Relaxed structures from a DFT study of RuCp2 adsorbed on Ru(0001) precovered with 10.1 H per nm²

They can include metastable forms and reference structures, such as a clean host or a free molecule. Learned potentials proposed many of the starting structures, and made any amorphous part.

A slab (C10H26Ru101), relaxed in rev-vdW-DF2 with the first 50 atoms held:
137
Lattice="13.5531 0 0 -6.7765 11.7373 0 0 0 27.5" pbc="T T F"
Ru 0 1.565 6
Ru 2.711 1.565 6
Ru 5.421 1.565 6
Ru 8.132 1.565 6
Ru 10.842 1.565 6
Ru -1.355 3.912 6
Ru 1.355 3.912 6
Ru 4.066 3.912 6
Ru 6.777 3.912 6
Ru 9.487 3.912 6
Ru -2.711 6.26 6
Ru 0 6.26 6
Ru 2.711 6.26 6
Ru 5.421 6.26 6
Ru 8.132 6.26 6
Ru -4.066 8.607 6
Ru -1.355 8.607 6
Ru 1.355 8.607 6
Ru 4.066 8.607 6
Ru 6.776 8.607 6
Ru -5.421 10.955 6
Ru -2.711 10.955 6
Ru 0 10.955 6
Ru 2.711 10.955 6
Ru 5.421 10.955 6
Ru 1.355 0.782 8.138
Ru 4.066 0.782 8.138
Ru 6.777 0.782 8.138
Ru 9.487 0.782 8.138
Ru 12.198 0.782 8.138
Ru 0 3.13 8.138
Ru 2.711 3.13 8.138
Ru 5.421 3.13 8.138
Ru 8.132 3.13 8.138
Ru 10.843 3.13 8.138
Ru -1.355 5.477 8.138
Ru 1.355 5.477 8.138
Ru 4.066 5.477 8.138
Ru 6.777 5.477 8.138
Ru 9.487 5.477 8.138
Ru -2.711 7.825 8.138
Ru 0 7.825 8.138
Ru 2.711 7.825 8.138
Ru 5.421 7.825 8.138
Ru 8.132 7.825 8.138
Ru -4.066 10.172 8.138
Ru -1.355 10.172 8.138
Ru 1.355 10.172 8.138
Ru 4.066 10.172 8.138
Ru 6.777 10.172 8.138
Ru -5.417 10.953 10.25
Ru 0.001 1.563 10.267
Ru 2.713 1.567 10.258
Ru 5.419 1.563 10.266
Ru 8.13 1.566 10.27
Ru 10.846 1.564 10.273
Ru -1.354 3.914 10.258
Ru 1.358 3.911 10.264
Ru 4.065 3.911 10.261
Ru 6.775 3.916 10.268
Ru 9.486 3.909 10.267
Ru -2.713 6.26 10.258
Ru -0.003 6.261 10.269
Ru 2.711 6.258 10.264
Ru 5.425 6.255 10.262
Ru 8.136 6.261 10.261
Ru -4.066 8.612 10.266
Ru -1.356 8.606 10.263
Ru 1.353 8.604 10.267
Ru 4.071 8.602 10.269
Ru 6.779 8.604 10.267
Ru -2.709 10.95 10.264
Ru -0.004 10.953 10.266
Ru 2.71 10.954 10.27
Ru 5.427 10.953 10.271
Ru -1.35 5.479 12.326
Ru 6.78 5.478 12.337
Ru 9.495 5.462 12.339
Ru -2.691 7.834 12.337
Ru -0.022 7.846 12.344
Ru 8.128 7.834 12.344
Ru -1.362 10.149 12.343
Ru -4.06 10.205 12.314
Ru 1.378 0.749 12.365
Ru 4.041 0.747 12.369
Ru 6.78 0.756 12.391
Ru 9.491 0.779 12.39
Ru 12.195 0.777 12.392
Ru -0.022 3.138 12.392
Ru 2.709 3.109 12.386
Ru 5.442 3.137 12.393
Ru 8.137 3.131 12.352
Ru 10.839 3.138 12.354
Ru 1.333 5.488 12.393
Ru 4.083 5.488 12.391
Ru 2.692 7.84 12.392
Ru 5.426 7.826 12.352
Ru 1.333 10.159 12.364
Ru 4.07 10.172 12.387
Ru 6.8 10.171 12.354
H 1.364 2.332 13.411
H 4.058 2.33 13.412
H -1.361 2.367 13.434
H 6.772 2.362 13.427
H 9.487 2.406 13.432
H -0.025 4.713 13.441
H 2.709 4.699 13.406
H 5.42 4.697 13.436
H 4.079 7.034 13.424
H 1.336 7.058 13.426
H 2.687 9.377 13.434
H 5.478 9.363 13.423
H -6.729 11.707 13.431
H -1.383 11.701 13.421
H 1.332 11.721 13.436
H 4.064 11.733 13.442
C -3.924 7.126 14.38
H -2.95 7.688 14.386
C 9.517 5.698 14.729
C 8.337 7.748 14.727
H 10.346 4.993 14.785
H 8.144 8.819 14.781
C 8.177 5.467 15.228
C 7.464 6.706 15.226
H 7.776 4.498 15.514
H 6.424 6.848 15.511
Ru 9.194 6.879 16.554
H -1.871 8.149 17.468
C -2.787 7.7 17.842
H -4.198 9.449 17.952
H -2.237 5.527 18.055
C -2.982 6.313 18.15
C -4.019 8.386 18.098
C 9.22 6.143 18.599
C 8.578 7.427 18.566
H 7.55 7.636 18.849
H 8.764 5.208 18.91

A slab (C10H26Ru101), relaxed in rev-vdW-DF2 with the first 50 atoms held:
137
Lattice="13.5531 0 0 -6.7765 11.7373 0 0 0 27.5" pbc="T T F"
Ru 0 1.565 6
Ru 2.711 1.565 6
Ru 5.421 1.565 6
Ru 8.132 1.565 6
Ru 10.842 1.565 6
Ru -1.355 3.912 6
Ru 1.355 3.912 6
Ru 4.066 3.912 6
Ru 6.777 3.912 6
Ru 9.487 3.912 6
Ru -2.711 6.26 6
Ru 0 6.26 6
Ru 2.711 6.26 6
Ru 5.421 6.26 6
Ru 8.132 6.26 6
Ru -4.066 8.607 6
Ru -1.355 8.607 6
Ru 1.355 8.607 6
Ru 4.066 8.607 6
Ru 6.776 8.607 6
Ru -5.421 10.955 6
Ru -2.711 10.955 6
Ru 0 10.955 6
Ru 2.711 10.955 6
Ru 5.421 10.955 6
Ru 1.355 0.782 8.138
Ru 4.066 0.782 8.138
Ru 6.777 0.782 8.138
Ru 9.487 0.782 8.138
Ru 12.198 0.782 8.138
Ru 0 3.13 8.138
Ru 2.711 3.13 8.138
Ru 5.421 3.13 8.138
Ru 8.132 3.13 8.138
Ru 10.843 3.13 8.138
Ru -1.355 5.477 8.138
Ru 1.355 5.477 8.138
Ru 4.066 5.477 8.138
Ru 6.777 5.477 8.138
Ru 9.487 5.477 8.138
Ru -2.711 7.825 8.138
Ru 0 7.825 8.138
Ru 2.711 7.825 8.138
Ru 5.421 7.825 8.138
Ru 8.132 7.825 8.138
Ru -4.066 10.172 8.138
Ru -1.355 10.172 8.138
Ru 1.355 10.172 8.138
Ru 4.066 10.172 8.138
Ru 6.777 10.172 8.138
Ru 0.001 1.562 10.267
Ru 2.711 1.567 10.259
Ru 5.421 1.563 10.265
Ru 8.13 1.567 10.272
Ru 10.849 1.564 10.271
Ru -1.351 3.911 10.255
Ru 1.356 3.912 10.263
Ru 4.065 3.912 10.263
Ru 6.775 3.92 10.276
Ru 9.488 3.91 10.268
Ru -2.712 6.259 10.264
Ru -0.002 6.256 10.264
Ru 2.708 6.261 10.262
Ru 5.429 6.251 10.263
Ru 8.134 6.262 10.259
Ru -4.071 8.612 10.265
Ru -1.357 8.603 10.274
Ru 1.356 8.607 10.259
Ru 4.075 8.603 10.258
Ru 6.782 8.601 10.273
Ru -5.419 10.952 10.255
Ru -2.711 10.955 10.259
Ru 0.003 10.951 10.268
Ru 2.71 10.954 10.262
Ru 5.426 10.953 10.275
Ru 8.145 3.116 12.344
Ru 9.49 5.465 12.342
Ru -2.702 7.85 12.325
Ru 2.733 7.839 12.341
Ru 5.377 7.827 12.323
Ru -4.055 10.192 12.316
Ru 1.373 0.75 12.367
Ru 4.046 0.75 12.364
Ru 6.781 0.776 12.39
Ru 9.49 0.757 12.39
Ru 12.2 0.779 12.392
Ru -0.02 3.14 12.391
Ru 2.711 3.102 12.387
Ru 5.431 3.132 12.388
Ru 10.84 3.145 12.358
Ru -1.369 5.468 12.356
Ru 1.377 5.487 12.389
Ru 4.064 5.503 12.36
Ru 6.78 5.494 12.362
Ru 0.005 7.846 12.394
Ru 8.139 7.841 12.356
Ru 4.047 10.138 12.363
Ru -1.387 10.173 12.365
Ru 1.372 10.159 12.364
Ru 6.804 10.171 12.356
H 1.363 2.333 13.413
H 4.049 2.329 13.42
H -1.362 2.37 13.433
H 6.77 2.369 13.429
H 9.498 2.399 13.429
H -0.014 4.699 13.421
H 2.712 4.711 13.42
H 5.381 4.698 13.404
H -1.36 7.033 13.407
H 1.376 7.059 13.421
H 5.425 9.345 13.417
H -0.009 9.372 13.428
H -6.734 11.704 13.436
H -1.397 11.711 13.434
H 1.369 11.72 13.435
H 4.052 11.717 13.426
C 9.335 7.127 14.693
H -3.31 7.734 14.719
C 9.278 5.673 14.776
C 7.974 7.639 14.787
H 10.135 5.008 14.876
C 7.881 5.296 14.929
C 7.084 6.5 14.938
H 7.694 8.684 14.904
H 7.514 4.281 15.055
H 6.007 6.558 15.076
Ru 8.472 6.536 16.634
H -2.989 7.823 18.246
C -3.911 7.254 18.336
H 10.361 5.121 18.366
C 9.534 5.826 18.402
C 8.317 7.799 18.405
H 8.058 8.854 18.372
C 8.145 5.489 18.514
C 7.392 6.71 18.517
H 7.736 4.484 18.584
H 6.311 6.794 18.589

A slab (C10H26Ru101), relaxed in rev-vdW-DF2 with the first 50 atoms held:
137
Lattice="13.5531 0 0 -6.7765 11.7373 0 0 0 27.5" pbc="T T F"
Ru 0 1.565 6
Ru 2.711 1.565 6
Ru 5.421 1.565 6
Ru 8.132 1.565 6
Ru 10.842 1.565 6
Ru -1.355 3.912 6
Ru 1.355 3.912 6
Ru 4.066 3.912 6
Ru 6.777 3.912 6
Ru 9.487 3.912 6
Ru -2.711 6.26 6
Ru 0 6.26 6
Ru 2.711 6.26 6
Ru 5.421 6.26 6
Ru 8.132 6.26 6
Ru -4.066 8.607 6
Ru -1.355 8.607 6
Ru 1.355 8.607 6
Ru 4.066 8.607 6
Ru 6.776 8.607 6
Ru -5.421 10.955 6
Ru -2.711 10.955 6
Ru 0 10.955 6
Ru 2.711 10.955 6
Ru 5.421 10.955 6
Ru 1.355 0.782 8.138
Ru 4.066 0.782 8.138
Ru 6.777 0.782 8.138
Ru 9.487 0.782 8.138
Ru 12.198 0.782 8.138
Ru 0 3.13 8.138
Ru 2.711 3.13 8.138
Ru 5.421 3.13 8.138
Ru 8.132 3.13 8.138
Ru 10.843 3.13 8.138
Ru -1.355 5.477 8.138
Ru 1.355 5.477 8.138
Ru 4.066 5.477 8.138
Ru 6.777 5.477 8.138
Ru 9.487 5.477 8.138
Ru -2.711 7.825 8.138
Ru 0 7.825 8.138
Ru 2.711 7.825 8.138
Ru 5.421 7.825 8.138
Ru 8.132 7.825 8.138
Ru -4.066 10.172 8.138
Ru -1.355 10.172 8.138
Ru 1.355 10.172 8.138
Ru 4.066 10.172 8.138
Ru 6.777 10.172 8.138
Ru -1.352 3.908 10.247
Ru -5.421 10.955 10.247
Ru 0.002 1.564 10.271
Ru 2.714 1.566 10.258
Ru 5.418 1.563 10.262
Ru 8.133 1.567 10.27
Ru 10.847 1.565 10.274
Ru 1.357 3.914 10.261
Ru 4.067 3.911 10.257
Ru 6.774 3.918 10.273
Ru 9.489 3.915 10.268
Ru -2.708 6.255 10.268
Ru -0.003 6.261 10.263
Ru 2.71 6.257 10.259
Ru 5.427 6.253 10.27
Ru 8.135 6.26 10.261
Ru -4.069 8.609 10.272
Ru -1.356 8.601 10.276
Ru 1.361 8.61 10.251
Ru 4.072 8.602 10.274
Ru 6.783 8.604 10.269
Ru -2.711 10.952 10.267
Ru 0.002 10.955 10.256
Ru 2.709 10.953 10.271
Ru 5.425 10.955 10.275
Ru 8.144 3.118 12.343
Ru -1.319 5.46 12.336
Ru 1.331 5.49 12.341
Ru -2.681 7.835 12.346
Ru 0.029 7.819 12.341
Ru 5.419 7.84 12.345
Ru -4.079 10.202 12.338
Ru 1.38 0.747 12.364
Ru 4.046 0.767 12.366
Ru 6.782 0.761 12.387
Ru 9.494 0.776 12.391
Ru 12.199 0.783 12.393
Ru 2.688 3.119 12.387
Ru 5.431 3.128 12.386
Ru -0.013 3.161 12.366
Ru 10.854 3.153 12.355
Ru 4.051 5.493 12.388
Ru 6.792 5.483 12.366
Ru 9.489 5.468 12.351
Ru 2.683 7.821 12.361
Ru 8.127 7.826 12.354
Ru 1.33 10.139 12.362
Ru -1.351 10.171 12.362
Ru 4.066 10.171 12.391
Ru 6.805 10.168 12.357
H 4.042 2.339 13.415
H -1.356 2.406 13.432
H 1.362 2.351 13.413
H 6.769 2.361 13.419
H 9.496 2.399 13.424
H 2.686 4.703 13.414
H 5.372 4.673 13.402
H -1.312 7.006 13.407
H 4.058 7.02 13.423
H -2.725 9.413 13.404
H 2.658 9.356 13.429
H 5.467 9.371 13.427
H -6.728 11.713 13.431
H -1.351 11.724 13.426
H 1.334 11.72 13.423
H 4.062 11.735 13.444
C 9.365 6.978 14.729
C 9.238 5.53 14.805
H -3.252 7.534 14.753
C 8.033 7.556 14.815
H 10.061 4.823 14.902
H 7.803 8.615 14.918
C 7.826 5.221 14.958
C 7.088 6.461 14.963
H 7.41 4.225 15.084
H 6.015 6.569 15.096
Ru 8.473 6.436 16.663
H -2.949 5.343 18.346
H -3.211 8.039 18.261
C 9.67 5.895 18.406
C -4.021 7.321 18.358
H 7.7 8.628 18.441
C 8.361 5.324 18.534
C 8.135 7.632 18.454
H 8.13 4.264 18.596
C 7.412 6.399 18.565
H 6.333 6.298 18.652

A slab (C10H26Ru101), relaxed in rev-vdW-DF2 with the first 50 atoms held:
137
Lattice="13.5531 0 0 -6.7765 11.7373 0 0 0 27.5" pbc="T T F"
Ru 0 1.565 6
Ru 2.711 1.565 6
Ru 5.421 1.565 6
Ru 8.132 1.565 6
Ru 10.842 1.565 6
Ru -1.355 3.912 6
Ru 1.355 3.912 6
Ru 4.066 3.912 6
Ru 6.777 3.912 6
Ru 9.487 3.912 6
Ru -2.711 6.26 6
Ru 0 6.26 6
Ru 2.711 6.26 6
Ru 5.421 6.26 6
Ru 8.132 6.26 6
Ru -4.066 8.607 6
Ru -1.355 8.607 6
Ru 1.355 8.607 6
Ru 4.066 8.607 6
Ru 6.776 8.607 6
Ru -5.421 10.955 6
Ru -2.711 10.955 6
Ru 0 10.955 6
Ru 2.711 10.955 6
Ru 5.421 10.955 6
Ru 1.355 0.782 8.138
Ru 4.066 0.782 8.138
Ru 6.777 0.782 8.138
Ru 9.487 0.782 8.138
Ru 12.198 0.782 8.138
Ru 0 3.13 8.138
Ru 2.711 3.13 8.138
Ru 5.421 3.13 8.138
Ru 8.132 3.13 8.138
Ru 10.843 3.13 8.138
Ru -1.355 5.477 8.138
Ru 1.355 5.477 8.138
Ru 4.066 5.477 8.138
Ru 6.777 5.477 8.138
Ru 9.487 5.477 8.138
Ru -2.711 7.825 8.138
Ru 0 7.825 8.138
Ru 2.711 7.825 8.138
Ru 5.421 7.825 8.138
Ru 8.132 7.825 8.138
Ru -4.066 10.172 8.138
Ru -1.355 10.172 8.138
Ru 1.355 10.172 8.138
Ru 4.066 10.172 8.138
Ru 6.777 10.172 8.138
Ru -0.003 1.564 10.268
Ru 2.713 1.565 10.26
Ru 5.428 1.563 10.275
Ru 8.14 1.564 10.262
Ru 10.839 1.563 10.264
Ru -1.356 3.912 10.266
Ru 1.358 3.913 10.255
Ru 4.064 3.912 10.268
Ru 6.781 3.909 10.266
Ru 9.492 3.914 10.257
Ru -2.705 6.256 10.264
Ru -0.002 6.264 10.263
Ru 2.712 6.264 10.27
Ru 5.425 6.257 10.26
Ru 8.136 6.26 10.267
Ru -4.065 8.607 10.267
Ru -1.355 8.604 10.252
Ru 1.358 8.61 10.271
Ru 4.069 8.614 10.267
Ru 6.777 8.606 10.268
Ru 0.003 10.949 10.26
Ru -5.419 10.955 10.266
Ru -2.708 10.95 10.266
Ru 2.707 10.957 10.263
Ru 5.415 10.954 10.276
Ru 6.763 0.788 12.339
Ru 12.223 0.828 12.327
Ru 0.008 3.135 12.323
Ru 10.867 3.123 12.336
Ru 2.73 7.797 12.328
Ru 1.334 0.82 12.367
Ru 4.046 0.793 12.389
Ru 9.505 0.794 12.351
Ru 2.677 3.126 12.365
Ru 5.416 3.134 12.389
Ru 8.147 3.128 12.352
Ru -1.328 5.44 12.369
Ru 1.354 5.458 12.362
Ru 4.063 5.502 12.367
Ru 6.758 5.485 12.391
Ru 9.488 5.455 12.393
Ru -2.692 7.832 12.39
Ru 0.005 7.826 12.359
Ru 5.391 7.81 12.362
Ru 8.139 7.827 12.389
Ru -4.069 10.173 12.39
Ru -1.345 10.162 12.354
Ru 1.354 10.162 12.352
Ru 4.053 10.163 12.36
Ru 6.773 10.173 12.389
H 2.703 0.027 13.424
H 13.531 0.035 13.428
H 4.043 2.343 13.427
H 6.806 2.352 13.411
H -2.683 4.654 13.431
H 2.669 4.691 13.428
H 5.412 4.714 13.435
H 8.148 4.681 13.427
H -4.052 7.032 13.418
H -1.333 7.044 13.416
H 6.76 7.031 13.424
H 1.349 7.066 13.416
H -5.421 9.399 13.438
H -2.684 9.383 13.43
H 5.445 9.359 13.402
H -1.347 11.706 13.407
C 1.51 11.666 14.739
H 7.346 0.476 14.767
C 9.614 0.52 14.807
C 1.651 10.22 14.806
H 9.835 1.581 14.917
H 0.836 9.504 14.909
C 3.068 9.923 14.94
C 3.795 11.171 14.944
H 3.495 8.931 15.062
H 4.867 11.289 15.065
Ru 2.432 11.126 16.658
H 7.025 0.494 18.281
C 7.993 0.007 18.366
C 9.266 0.662 18.429
H 9.433 1.736 18.392
H 0.683 9.557 18.403
C 1.446 10.33 18.433
C 2.859 10.113 18.539
C 3.505 11.394 18.535
H 3.353 9.148 18.608
H 4.575 11.572 18.602

A slab (C10H26Ru101), relaxed in rev-vdW-DF2 with the first 50 atoms held:
137
Lattice="13.5531 0 0 -6.7765 11.7373 0 0 0 27.5" pbc="T T F"
Ru 0 1.565 6
Ru 2.711 1.565 6
Ru 5.421 1.565 6
Ru 8.132 1.565 6
Ru 10.842 1.565 6
Ru -1.355 3.912 6
Ru 1.355 3.912 6
Ru 4.066 3.912 6
Ru 6.777 3.912 6
Ru 9.487 3.912 6
Ru -2.711 6.26 6
Ru 0 6.26 6
Ru 2.711 6.26 6
Ru 5.421 6.26 6
Ru 8.132 6.26 6
Ru -4.066 8.607 6
Ru -1.355 8.607 6
Ru 1.355 8.607 6
Ru 4.066 8.607 6
Ru 6.776 8.607 6
Ru -5.421 10.955 6
Ru -2.711 10.955 6
Ru 0 10.955 6
Ru 2.711 10.955 6
Ru 5.421 10.955 6
Ru 1.355 0.782 8.138
Ru 4.066 0.782 8.138
Ru 6.777 0.782 8.138
Ru 9.487 0.782 8.138
Ru 12.198 0.782 8.138
Ru 0 3.13 8.138
Ru 2.711 3.13 8.138
Ru 5.421 3.13 8.138
Ru 8.132 3.13 8.138
Ru 10.843 3.13 8.138
Ru -1.355 5.477 8.138
Ru 1.355 5.477 8.138
Ru 4.066 5.477 8.138
Ru 6.777 5.477 8.138
Ru 9.487 5.477 8.138
Ru -2.711 7.825 8.138
Ru 0 7.825 8.138
Ru 2.711 7.825 8.138
Ru 5.421 7.825 8.138
Ru 8.132 7.825 8.138
Ru -4.066 10.172 8.138
Ru -1.355 10.172 8.138
Ru 1.355 10.172 8.138
Ru 4.066 10.172 8.138
Ru 6.777 10.172 8.138
Ru 0.002 1.564 10.265
Ru 2.715 1.564 10.267
Ru 5.426 1.564 10.27
Ru 8.135 1.568 10.257
Ru 10.839 1.568 10.273
Ru -1.355 3.91 10.261
Ru 1.359 3.914 10.268
Ru 4.071 3.908 10.261
Ru 6.775 3.918 10.25
Ru 9.485 3.908 10.255
Ru -2.712 6.261 10.26
Ru 0 6.261 10.269
Ru 2.715 6.257 10.262
Ru 5.427 6.266 10.268
Ru 8.135 6.255 10.261
Ru -4.066 8.606 10.273
Ru -1.351 8.604 10.264
Ru 1.359 8.611 10.257
Ru 4.07 8.602 10.273
Ru 6.779 8.607 10.253
Ru -5.422 10.953 10.274
Ru -2.707 10.952 10.267
Ru -0.002 10.956 10.256
Ru 2.712 10.952 10.272
Ru 5.419 10.956 10.258
Ru 6.805 0.769 12.339
Ru 5.457 3.147 12.343
Ru 8.109 3.143 12.337
Ru 6.777 5.458 12.323
Ru 9.482 5.457 12.34
Ru 0.036 7.83 12.345
Ru 1.327 10.17 12.343
Ru 1.363 0.782 12.392
Ru 4.092 0.79 12.398
Ru 9.456 0.779 12.369
Ru 12.196 0.764 12.391
Ru -0.015 3.137 12.39
Ru 2.726 3.144 12.393
Ru 10.825 3.167 12.365
Ru -1.355 5.48 12.364
Ru 1.353 5.504 12.367
Ru 4.086 5.479 12.363
Ru -2.693 7.818 12.394
Ru 2.685 7.826 12.366
Ru 5.446 7.827 12.358
Ru 8.11 7.796 12.361
Ru 6.756 10.149 12.36
Ru -4.064 10.174 12.391
Ru -1.318 10.164 12.367
Ru 4.065 10.173 12.365
H 2.714 0.003 13.434
H 5.467 0.004 13.428
H 1.356 2.353 13.42
H 4.097 2.364 13.421
H 9.433 2.38 13.415
H 12.182 2.36 13.413
H -0.021 4.702 13.427
H 2.736 4.714 13.422
H -1.352 7.044 13.425
H 4.051 7.025 13.394
H 9.477 7.005 13.408
H -2.696 9.376 13.422
H 2.685 9.378 13.416
H 8.113 9.366 13.393
H 4.062 11.729 13.428
H 6.764 11.736 13.418
H 5.519 6.6 15.349
H 4.535 9.14 15.393
C 6.09 7.507 15.536
C 5.569 8.85 15.566
C 7.494 7.571 15.833
H 8.174 6.724 15.876
C 6.654 9.736 15.883
H 6.589 10.818 15.968
C 7.839 8.945 16.051
H -4.719 9.325 16.272
Ru 6.361 8.339 17.54
H 4.652 6.346 18.856
H 3.862 8.938 18.962
C 5.29 7.2 19.069
C 4.872 8.571 19.123
C 6.695 7.154 19.345
H 7.31 6.258 19.381
C 6.02 9.371 19.435
C 7.147 8.495 19.571
H 6.033 10.451 19.551
H 8.164 8.795 19.81

A slab (C10H26Ru101), relaxed in rev-vdW-DF2 with the first 50 atoms held:
137
Lattice="13.5531 0 0 -6.7765 11.7373 0 0 0 27.5" pbc="T T F"
Ru 0 1.565 6
Ru 2.711 1.565 6
Ru 5.421 1.565 6
Ru 8.132 1.565 6
Ru 10.842 1.565 6
Ru -1.355 3.912 6
Ru 1.355 3.912 6
Ru 4.066 3.912 6
Ru 6.776 3.912 6
Ru 9.487 3.912 6
Ru -2.711 6.26 6
Ru 0 6.26 6
Ru 2.711 6.26 6
Ru 5.421 6.26 6
Ru 8.132 6.26 6
Ru -4.066 8.607 6
Ru -1.355 8.607 6
Ru 1.355 8.607 6
Ru 4.066 8.607 6
Ru 6.776 8.607 6
Ru -5.421 10.955 6
Ru -2.711 10.955 6
Ru 0 10.955 6
Ru 2.711 10.955 6
Ru 5.421 10.955 6
Ru 1.355 0.782 8.138
Ru 4.066 0.782 8.138
Ru 6.776 0.782 8.138
Ru 9.487 0.782 8.138
Ru 12.198 0.782 8.138
Ru 0 3.13 8.138
Ru 2.711 3.13 8.138
Ru 5.421 3.13 8.138
Ru 8.132 3.13 8.138
Ru 10.842 3.13 8.138
Ru -1.355 5.477 8.138
Ru 1.355 5.477 8.138
Ru 4.066 5.477 8.138
Ru 6.776 5.477 8.138
Ru 9.487 5.477 8.138
Ru -2.711 7.825 8.138
Ru 0 7.825 8.138
Ru 2.711 7.825 8.138
Ru 5.421 7.825 8.138
Ru 8.132 7.825 8.138
Ru -4.066 10.172 8.138
Ru -1.355 10.172 8.138
Ru 1.355 10.172 8.138
Ru 4.066 10.172 8.138
Ru 6.776 10.172 8.138
Ru -0.006 1.569 10.255
Ru 2.71 1.561 10.258
Ru 5.424 1.563 10.267
Ru 8.136 1.567 10.261
Ru 10.844 1.557 10.27
Ru -1.352 3.912 10.263
Ru 1.365 3.909 10.254
Ru 4.064 3.913 10.271
Ru 6.776 3.914 10.27
Ru 9.491 3.91 10.26
Ru -2.711 6.256 10.27
Ru -0.002 6.261 10.26
Ru 2.708 6.261 10.264
Ru 5.425 6.255 10.256
Ru 8.136 6.264 10.262
Ru -4.068 8.606 10.274
Ru -1.355 8.607 10.264
Ru 1.362 8.607 10.271
Ru 4.072 8.6 10.267
Ru 6.77 8.608 10.265
Ru 0 10.949 10.261
Ru -5.419 10.957 10.253
Ru -2.712 10.957 10.275
Ru 2.712 10.956 10.254
Ru 5.431 10.952 10.265
Ru 1.339 0.785 12.337
Ru 0.022 3.13 12.338
Ru 2.71 3.105 12.344
Ru 6.795 5.479 12.337
Ru 5.423 7.8 12.347
Ru 6.808 10.172 12.343
Ru 4.049 0.821 12.369
Ru 6.789 0.775 12.367
Ru 9.459 0.767 12.366
Ru 12.239 0.78 12.367
Ru 5.416 3.133 12.368
Ru 8.13 3.132 12.364
Ru 10.853 3.148 12.395
Ru -1.334 5.467 12.364
Ru 1.349 5.454 12.362
Ru 4.077 5.496 12.367
Ru 9.451 5.471 12.365
Ru -2.726 7.83 12.393
Ru 0.005 7.801 12.392
Ru 2.733 7.809 12.368
Ru 8.107 7.825 12.354
Ru -4.091 10.176 12.362
Ru -1.34 10.183 12.391
Ru 1.359 10.2 12.366
Ru 4.066 10.174 12.386
H 2.659 0.033 13.425
H 5.429 0.015 13.417
H -1.314 2.346 13.421
H 6.776 2.343 13.419
H 9.484 2.356 13.414
H 2.692 4.675 13.409
H 5.419 4.725 13.424
H 10.838 4.675 13.425
H -1.34 7.035 13.428
H 1.36 7.014 13.422
H 9.479 7.023 13.414
H -2.733 9.388 13.42
H 0.008 9.403 13.418
H 2.737 9.399 13.423
H 5.421 9.406 13.371
H 4.076 11.718 13.411
H 7.464 6.38 15.23
C 7.067 7.376 15.422
H -4.646 8.688 15.366
C 7.832 8.595 15.496
H 4.859 6.999 15.683
C 5.689 7.702 15.675
C 6.924 9.667 15.798
C 5.606 9.114 15.921
H 7.19 10.716 15.906
H 4.694 9.674 16.115
Ru 6.891 8.212 17.434
H 8.001 5.843 18.768
H -4.124 8.144 18.91
C 7.6 6.832 18.974
C 8.355 8.049 19.048
H 5.399 6.442 19.238
C 6.224 7.149 19.222
C 7.445 9.117 19.342
C 6.128 8.562 19.45
H -5.844 10.164 19.466
H 5.218 9.113 19.67

A slab (H16Ru100), relaxed in rev-vdW-DF2 with the first 50 atoms held:
116
Lattice="13.5531 0 0 -6.7765 11.7373 0 0 0 27.5" pbc="T T F"
Ru 0 1.565 6
Ru 2.711 1.565 6
Ru 5.421 1.565 6
Ru 8.132 1.565 6
Ru 10.842 1.565 6
Ru -1.355 3.912 6
Ru 1.355 3.912 6
Ru 4.066 3.912 6
Ru 6.777 3.912 6
Ru 9.487 3.912 6
Ru -2.711 6.26 6
Ru 0 6.26 6
Ru 2.711 6.26 6
Ru 5.421 6.26 6
Ru 8.132 6.26 6
Ru -4.066 8.607 6
Ru -1.355 8.607 6
Ru 1.355 8.607 6
Ru 4.066 8.607 6
Ru 6.776 8.607 6
Ru -5.421 10.955 6
Ru -2.711 10.955 6
Ru 0 10.955 6
Ru 2.711 10.955 6
Ru 5.421 10.955 6
Ru 1.355 0.782 8.138
Ru 4.066 0.782 8.138
Ru 6.777 0.782 8.138
Ru 9.487 0.782 8.138
Ru 12.198 0.782 8.138
Ru 0 3.13 8.138
Ru 2.711 3.13 8.138
Ru 5.421 3.13 8.138
Ru 8.132 3.13 8.138
Ru 10.843 3.13 8.138
Ru -1.355 5.477 8.138
Ru 1.355 5.477 8.138
Ru 4.066 5.477 8.138
Ru 6.777 5.477 8.138
Ru 9.487 5.477 8.138
Ru -2.711 7.825 8.138
Ru 0 7.825 8.138
Ru 2.711 7.825 8.138
Ru 5.421 7.825 8.138
Ru 8.132 7.825 8.138
Ru -4.066 10.172 8.138
Ru -1.355 10.172 8.138
Ru 1.355 10.172 8.138
Ru 4.066 10.172 8.138
Ru 6.777 10.172 8.138
Ru -1.354 3.908 10.25
Ru 0.003 1.564 10.273
Ru 2.713 1.566 10.256
Ru 5.418 1.565 10.267
Ru 8.133 1.564 10.266
Ru 10.844 1.565 10.273
Ru 1.356 3.915 10.261
Ru 4.069 3.913 10.257
Ru 6.774 3.914 10.264
Ru 9.488 3.915 10.257
Ru -2.709 6.254 10.265
Ru -0.004 6.263 10.263
Ru 2.712 6.256 10.263
Ru 5.424 6.257 10.261
Ru 8.138 6.261 10.259
Ru -4.068 8.608 10.268
Ru -1.354 8.603 10.267
Ru 1.359 8.609 10.253
Ru 4.07 8.606 10.271
Ru 6.781 8.603 10.257
Ru -5.421 10.954 10.25
Ru -2.709 10.951 10.268
Ru 0 10.955 10.26
Ru 2.71 10.954 10.274
Ru 5.423 10.953 10.274
Ru -1.343 5.468 12.342
Ru 1.331 5.492 12.342
Ru 6.815 5.497 12.345
Ru 9.471 5.483 12.325
Ru 0.023 7.818 12.342
Ru 8.133 7.806 12.325
Ru -4.081 10.176 12.344
Ru 1.379 0.748 12.363
Ru 4.047 0.767 12.366
Ru 6.78 0.763 12.388
Ru 9.494 0.78 12.392
Ru 12.2 0.784 12.395
Ru 2.691 3.121 12.387
Ru 5.444 3.139 12.39
Ru -0.013 3.16 12.363
Ru 8.147 3.159 12.361
Ru 10.84 3.17 12.361
Ru 4.065 5.5 12.391
Ru -2.726 7.811 12.365
Ru 2.682 7.82 12.363
Ru 5.457 7.823 12.364
Ru 1.331 10.142 12.363
Ru 6.81 10.148 12.362
Ru -1.356 10.166 12.365
Ru 4.068 10.171 12.394
H 10.845 0.002 13.442
H 4.045 2.35 13.408
H -1.357 2.408 13.422
H 1.366 2.354 13.412
H 6.782 2.365 13.416
H 9.491 2.404 13.42
H 2.694 4.7 13.408
H 5.44 4.715 13.409
H -1.361 7.017 13.409
H 4.064 7.031 13.417
H -2.739 9.367 13.412
H 2.664 9.358 13.428
H 5.467 9.365 13.424
H -6.73 11.713 13.421
H -1.36 11.722 13.424
H 1.335 11.723 13.423
